Relaxed structures: P6/mmm SrAg5(0001) on P3121 AlAsO4(0001)

3 cells of SrAg5(0001) on 4 of AlAsO4(0001), with [01-10] along [11-20]; the film is strained by +0.5% and +0.5% in the plane and −0.3% along its normal. The learned potential PET-MAD placed the film on the substrate, for up to three pairs of terminations. DFT then relaxed up to 6 Å on each side of the interface, with the rest of the substrate held and the rest of the film rigid, and the same atoms of each slab alone.

The interface (45 Ag, 20 Al, 20 As, 80 O and 9 Sr atoms), relaxed in r2SCAN+rVV10:
174
Lattice="9.917 0 0 -4.9585 8.5884 0 0 0 44.8" pbc="T T F"
O 3.494 8.471 6.854
O 1.293 5.022 7.134
O -2.058 8.518 7.127
Al 4.256 1.014 7.333
O -1.445 3.901 7.251
O 5.782 4.18 7.296
O 5.675 0.034 7.567
Al -2.66 5.194 7.636
As 7.442 0.261 8.033
As 0.023 4.566 7.999
O 3.868 2.511 8.211
O -3.512 6.684 8.341
As 4.735 3.927 8.624
As -2.834 8.201 8.649
O -1.172 5.628 8.825
O 7.306 1.677 8.897
O 1.161 0.906 9.037
O 3.72 5.197 8.988
O 0.611 3.686 9.357
O 2.937 7.861 9.422
O -1.623 8.152 9.795
O 5.757 3.74 9.906
Al 1.283 2.336 10.2
Al 3.776 6.564 10.195
Al 6.499 2.178 10.328
Al -1.051 6.541 10.326
O 5.448 6.797 10.849
O 2.931 2.506 10.86
O 0.546 6.844 10.867
O 7.91 2.769 11.082
O 5.39 1.583 11.594
O 0.441 1.688 11.603
O 2.933 5.977 11.63
O -2.026 5.998 11.67
As -1.114 1.929 12.19
As 3.845 1.929 12.19
As -3.593 6.223 12.19
As 1.366 6.223 12.19
O 3.237 0.441 12.683
O 8.195 0.441 12.683
O 0.758 4.735 12.683
O 5.716 4.735 12.683
O -1.241 2.978 13.504
O 3.717 2.978 13.504
O -3.72 7.272 13.504
O 1.238 7.272 13.504
Al 2.241 0 14.058
Al 7.199 0 14.058
Al -0.239 4.294 14.058
Al 4.72 4.294 14.058
O 1.238 1.317 14.611
O 6.197 1.317 14.611
O -1.241 5.611 14.611
O 3.717 5.611 14.611
O 0.758 3.853 15.432
O 5.716 3.853 15.432
O -1.722 8.147 15.432
O 3.237 8.147 15.432
As 1.366 2.365 15.925
As 6.324 2.365 15.925
As -1.114 6.66 15.925
As 3.845 6.66 15.925
O 2.958 2.583 16.418
O 7.917 2.583 16.418
O 0.479 6.877 16.418
O 5.437 6.877 16.418
O 0.521 1.73 17.239
O 5.48 1.73 17.239
O -1.958 6.025 17.239
O 3 6.025 17.239
Al -1.12 1.94 17.793
Al 3.838 1.94 17.793
Al -3.6 6.235 17.793
Al 1.359 6.235 17.793
O 3.199 0.414 18.347
O 8.158 0.414 18.347
O 0.72 4.708 18.347
O 5.679 4.708 18.347
O -1.236 3.024 19.168
O 3.722 3.024 19.168
O -3.716 7.318 19.168
O 1.243 7.318 19.168
As -0.263 4.296 19.649
As 4.716 4.284 19.658
As -2.735 8.585 19.651
As 2.224 8.58 19.654
O -1.226 5.574 20.139
O 6.141 1.203 20.17
O 1.267 1.279 20.161
O 3.724 5.531 20.163
O 5.729 3.864 20.934
O 3.219 8.166 20.935
O 0.662 3.876 20.991
O -1.794 8.175 20.974
Al 6.345 2.33 21.495
Al 1.471 2.411 21.478
Al -1.124 6.666 21.513
Al 3.877 6.657 21.506
O 8.081 2.373 21.798
O 3.099 2.808 21.951
O 5.533 6.813 22.025
O 0.509 6.995 22.05
O -1.94 5.904 22.907
O 2.947 6.116 22.905
O 0.633 1.741 22.973
O 5.5 2.004 23.029
As -1.099 1.927 23.245
As 3.856 2.307 23.388
As 1.388 6.486 23.401
As 6.118 6.075 23.471
O 3.14 0.818 23.758
O 8.291 0.547 23.941
O 0.686 4.995 23.926
O -1.407 3.256 24.248
Al -1.082 4.992 24.21
Al 1.531 0.666 24.539
O -3.67 7.503 24.471
O 3.668 3.406 24.614
O 1.24 7.481 24.711
O -1.565 5.634 25.697
Sr 6.754 0.945 25.8
Sr 1.857 4.029 26.153
Ag 3.264 0.996 26.842
Ag 0.297 1.305 26.757
Ag 5.133 3.773 26.805
Ag 3.382 6.77 26.792
Ag -0.01 7.009 26.818
Ag -1.692 3.616 26.919
Sr -3.252 6.703 26.9
Ag -0.738 5.302 29.049
Ag 4.136 5.307 29
Ag 1.685 6.79 29.001
Ag 4.19 8.206 29.003
Ag -0.756 2.436 29.106
Ag 4.108 2.484 29.055
Ag 6.623 3.897 29.129
Ag -0.799 8.211 29.106
Ag 1.691 0.989 29.175
Sr 1.672 3.884 31.171
Sr 6.634 1.05 31.251
Ag -1.619 3.889 31.347
Ag 4.95 3.909 31.34
Sr -3.287 6.752 31.309
Ag 0.052 6.768 31.334
Ag 3.304 6.765 31.305
Ag -0.023 1.02 31.363
Ag 3.371 1.026 31.373
Ag 1.67 1.032 33.622
Ag -0.81 2.463 33.622
Ag 4.149 2.463 33.622
Ag 6.628 3.895 33.622
Ag -0.81 5.326 33.622
Ag 4.149 5.326 33.622
Ag 1.669 6.757 33.622
Ag -0.81 8.189 33.622
Ag 4.149 8.189 33.622
Ag 0.019 1.038 35.872
Ag 3.323 1.035 35.873
Ag -1.635 3.898 35.873
Ag 4.978 3.901 35.872
Ag 0.019 6.763 35.872
Ag 3.323 6.761 35.873
Sr 6.63 1.034 35.993
Sr 1.671 3.897 35.993
Sr -3.287 6.759 35.993
Ag 1.665 1.036 38.117
Ag -0.817 2.465 38.115
Ag 4.143 2.469 38.115
Ag 6.623 3.899 38.117
Ag -0.816 5.332 38.115
Ag 4.141 5.328 38.115
Ag 1.665 6.762 38.117
Ag -0.817 8.191 38.115
Ag 4.143 8.194 38.115

The strained slab of P6/mmm SrAg5(0001) alone (45 Ag and 9 Sr atoms), relaxed in r2SCAN+rVV10:
54
Lattice="9.917 0 0 -4.9585 8.5884 0 0 0 25.6" pbc="T T F"
Ag 3.181 1.015 7.123
Ag -0.082 1.091 7.124
Ag -1.778 3.878 7.123
Ag 4.876 3.954 7.124
Ag 3.181 6.741 7.123
Ag -0.082 6.817 7.124
Sr 6.508 1.053 7.359
Sr 1.549 3.916 7.359
Sr -3.409 6.779 7.359
Ag 1.549 1.053 9.415
Ag -0.93 2.484 9.416
Ag 4.029 2.484 9.407
Ag 6.508 3.916 9.415
Ag -0.93 5.347 9.407
Ag 4.028 5.347 9.416
Ag 1.549 6.779 9.415
Ag -0.93 8.21 9.416
Ag 4.029 8.21 9.407
Ag 3.194 1.036 11.69
Ag -0.093 1.067 11.69
Sr 6.509 1.052 11.741
Ag -1.765 3.898 11.69
Sr 1.55 3.915 11.741
Ag 4.866 3.93 11.69
Sr -3.408 6.777 11.741
Ag -0.093 6.793 11.69
Ag 3.194 6.761 11.69
Ag 1.552 1.05 13.969
Ag -0.928 2.482 13.969
Ag 4.031 2.482 13.969
Ag 6.51 3.913 13.969
Ag -0.928 5.345 13.969
Ag 4.031 5.345 13.969
Ag 1.552 6.776 13.969
Ag -0.928 8.207 13.969
Ag 4.031 8.207 13.969
Ag -0.099 1.056 16.218
Ag 3.205 1.054 16.219
Ag -1.753 3.917 16.219
Ag 4.86 3.919 16.218
Ag -0.099 6.782 16.218
Ag 3.205 6.779 16.219
Sr 6.512 1.052 16.34
Sr 1.553 3.915 16.34
Sr -3.405 6.778 16.34
Ag 1.547 1.055 18.463
Ag -0.935 2.483 18.462
Ag 4.025 2.487 18.461
Ag 6.505 3.918 18.463
Ag 4.023 5.346 18.462
Ag -0.934 5.35 18.461
Ag 1.547 6.78 18.463
Ag -0.935 8.209 18.462
Ag 4.025 8.213 18.461

The interface (45 Ag, 20 Al, 20 As, 80 O and 9 Sr atoms), relaxed in r2SCAN+rVV10:
174
Lattice="9.917 0 0 -4.9585 8.5884 0 0 0 44.8" pbc="T T F"
O 3.494 8.471 6.91
O 1.293 5.022 7.19
O -2.058 8.518 7.184
O -1.445 3.901 7.308
Al 4.256 1.014 7.39
O 5.782 4.18 7.352
O 5.675 0.034 7.623
Al -2.66 5.194 7.692
As 7.442 0.261 8.09
As 0.023 4.566 8.055
O 3.868 2.511 8.268
O -3.512 6.684 8.397
As 4.735 3.927 8.68
As -2.834 8.201 8.706
O -1.172 5.628 8.881
O 7.306 1.677 8.954
O 3.72 5.197 9.044
O 1.161 0.906 9.094
O 0.611 3.686 9.413
O 2.937 7.861 9.478
O -1.623 8.152 9.852
O 5.757 3.74 9.962
Al 1.283 2.336 10.257
Al 3.776 6.564 10.252
Al 6.499 2.178 10.384
Al -1.051 6.541 10.383
O 2.931 2.506 10.916
O 0.546 6.844 10.923
O 5.448 6.797 10.905
O 7.91 2.769 11.138
O 5.39 1.583 11.65
O 0.441 1.688 11.659
O -2.026 5.998 11.726
O 2.933 5.977 11.686
As -1.114 1.929 12.246
As 3.845 1.929 12.246
As -3.593 6.223 12.246
As 1.366 6.223 12.246
O 3.237 0.441 12.739
O 8.195 0.441 12.739
O 0.758 4.735 12.739
O 5.716 4.735 12.739
O -1.241 2.978 13.56
O 3.717 2.978 13.56
O -3.72 7.272 13.56
O 1.238 7.272 13.56
Al 2.241 0 14.114
Al 7.199 0 14.114
Al -0.239 4.294 14.114
Al 4.72 4.294 14.114
O 1.238 1.317 14.668
O 6.197 1.317 14.668
O -1.241 5.611 14.668
O 3.717 5.611 14.668
O 0.758 3.853 15.489
O 5.716 3.853 15.489
O -1.722 8.147 15.489
O 3.237 8.147 15.489
As 1.366 2.365 15.982
As 6.324 2.365 15.982
As -1.114 6.66 15.982
As 3.845 6.66 15.982
O 2.958 2.583 16.475
O 7.917 2.583 16.475
O 0.479 6.877 16.475
O 5.437 6.877 16.475
O 0.521 1.73 17.296
O 5.48 1.73 17.296
O -1.958 6.025 17.296
O 3 6.025 17.296
Al -1.12 1.94 17.85
Al 3.838 1.94 17.85
Al -3.6 6.235 17.85
Al 1.359 6.235 17.85
O 3.199 0.414 18.403
O 8.158 0.414 18.403
O 0.72 4.708 18.403
O 5.679 4.708 18.403
O -1.236 3.024 19.224
O 3.722 3.024 19.224
O -3.716 7.318 19.224
O 1.243 7.318 19.224
As 2.211 0.011 19.7
As -0.239 4.28 19.715
As 4.731 4.263 19.72
As 2.272 8.545 19.731
O 6.225 1.19 20.244
O 3.712 5.487 20.221
O -1.154 5.587 20.244
O 1.241 1.261 20.251
O 5.772 3.841 20.967
O 0.704 3.853 21.031
O 3.291 8.093 20.984
O -1.773 8.213 21.009
Al -0.891 6.801 21.486
Al 6.399 2.322 21.566
Al 1.45 2.387 21.594
Al 3.785 6.537 21.621
O 8.108 2.405 22
O 3.088 2.748 22.034
O 5.508 6.56 22.033
O 0.683 7.12 22.123
O 5.503 1.91 23.006
O 2.896 5.934 22.991
O -1.775 6.258 22.959
O 0.631 1.709 23.092
As 8.776 1.823 23.445
As -3.473 6.352 23.391
As 3.933 2.332 23.454
As 1.345 6.358 23.51
O 0.391 4.962 23.774
O 8.346 0.364 24.023
O 3.19 0.887 23.974
O 6.613 4.883 24.201
Al -1.344 4.861 24.28
O -3.739 7.64 24.431
O -1.323 3.096 24.539
Al 1.53 0.815 24.574
O 3.83 3.509 24.607
O 1.347 7.257 24.892
Ag 7.481 0.124 26.42
Ag 2.433 2.826 26.546
Ag 4.965 4.318 26.56
Ag -0.2 7.223 26.573
Ag 0.12 1.421 26.657
Ag 4.937 1.458 26.674
Ag -0.029 4.332 26.682
Ag -2.503 5.706 26.683
Ag 4.96 7.203 26.671
Sr 2.491 5.805 28.605
Sr 2.411 0.078 28.681
Sr 7.388 2.901 28.668
Ag 8.933 0.081 28.835
Ag 4.05 2.957 28.845
Ag 0.859 8.574 28.804
Ag 0.84 2.993 28.897
Ag 5.738 5.733 28.868
Ag -0.824 5.812 28.896
Ag 7.389 0.065 31.139
Ag -0.036 1.482 31.1
Ag 4.931 1.488 31.089
Ag 2.455 2.901 31.148
Ag 4.915 4.343 31.136
Ag -0.032 4.361 31.145
Ag -2.526 5.784 31.119
Ag -0.032 7.233 31.13
Ag 4.901 7.218 31.097
Sr 2.442 0.059 33.405
Ag 5.748 0.059 33.405
Ag 9.053 0.059 33.405
Ag 0.789 2.922 33.405
Ag 4.095 2.922 33.405
Sr 7.401 2.922 33.405
Ag -0.864 5.785 33.405
Sr 2.442 5.785 33.405
Ag 5.748 5.785 33.405
Ag 7.4 0.061 35.682
Ag -0.04 1.491 35.677
Ag 4.918 1.489 35.681
Ag 2.441 2.924 35.682
Ag -0.04 4.352 35.681
Ag 4.918 4.354 35.677
Ag -2.517 5.786 35.682
Ag -0.04 7.217 35.677
Ag 4.918 7.215 35.681
Sr 2.442 0.063 37.739
Sr 7.4 2.926 37.739
Sr 2.442 5.789 37.739
Ag 5.742 0.063 37.976
Ag 9.052 0.065 37.976
Ag 0.783 2.926 37.976
Ag 4.093 2.927 37.976
Ag -0.865 5.79 37.976
Ag 5.742 5.789 37.976

The strained slab of P6/mmm SrAg5(0001) alone (45 Ag and 9 Sr atoms), relaxed in r2SCAN+rVV10:
54
Lattice="9.917 0 0 -4.9585 8.5884 0 0 0 25.6" pbc="T T F"
Ag 7.395 0.037 7.122
Ag -0.043 1.469 7.134
Ag 4.916 1.469 7.122
Ag 2.437 2.9 7.122
Ag -0.043 4.332 7.122
Ag 4.915 4.332 7.134
Ag -2.522 5.763 7.122
Ag -0.043 7.195 7.134
Ag 4.916 7.194 7.122
Sr 2.437 0.037 9.179
Sr 7.395 2.9 9.179
Sr 2.437 5.763 9.179
Ag 9.036 0.016 9.361
Ag 5.755 0.058 9.361
Ag 0.796 2.921 9.361
Ag 4.078 2.879 9.361
Ag -0.881 5.742 9.361
Ag 5.755 5.784 9.361
Ag 7.397 0.037 11.622
Ag -0.041 1.468 11.614
Ag 4.917 1.468 11.622
Ag 2.438 2.9 11.622
Ag -0.041 4.331 11.622
Ag 4.918 4.331 11.614
Ag -2.52 5.763 11.622
Ag -0.041 7.194 11.614
Ag 4.917 7.194 11.622
Sr 2.44 0.036 13.891
Ag 5.746 0.036 13.891
Ag 9.052 0.036 13.891
Ag 0.787 2.899 13.891
Ag 4.093 2.899 13.891
Sr 7.399 2.899 13.891
Ag -0.866 5.761 13.891
Sr 2.44 5.761 13.891
Ag 5.746 5.761 13.891
Ag 7.398 0.037 16.168
Ag -0.042 1.468 16.163
Ag 4.916 1.466 16.166
Ag 2.439 2.9 16.168
Ag -0.042 4.328 16.166
Ag 4.916 4.33 16.163
Ag -2.519 5.763 16.168
Ag -0.042 7.193 16.163
Ag 4.916 7.191 16.166
Sr 2.44 0.04 18.225
Sr 7.398 2.902 18.225
Sr 2.439 5.765 18.225
Ag 5.74 0.04 18.462
Ag 9.05 0.041 18.462
Ag 0.781 2.902 18.462
Ag 4.091 2.904 18.462
Ag -0.868 5.767 18.462
Ag 5.74 5.765 18.462
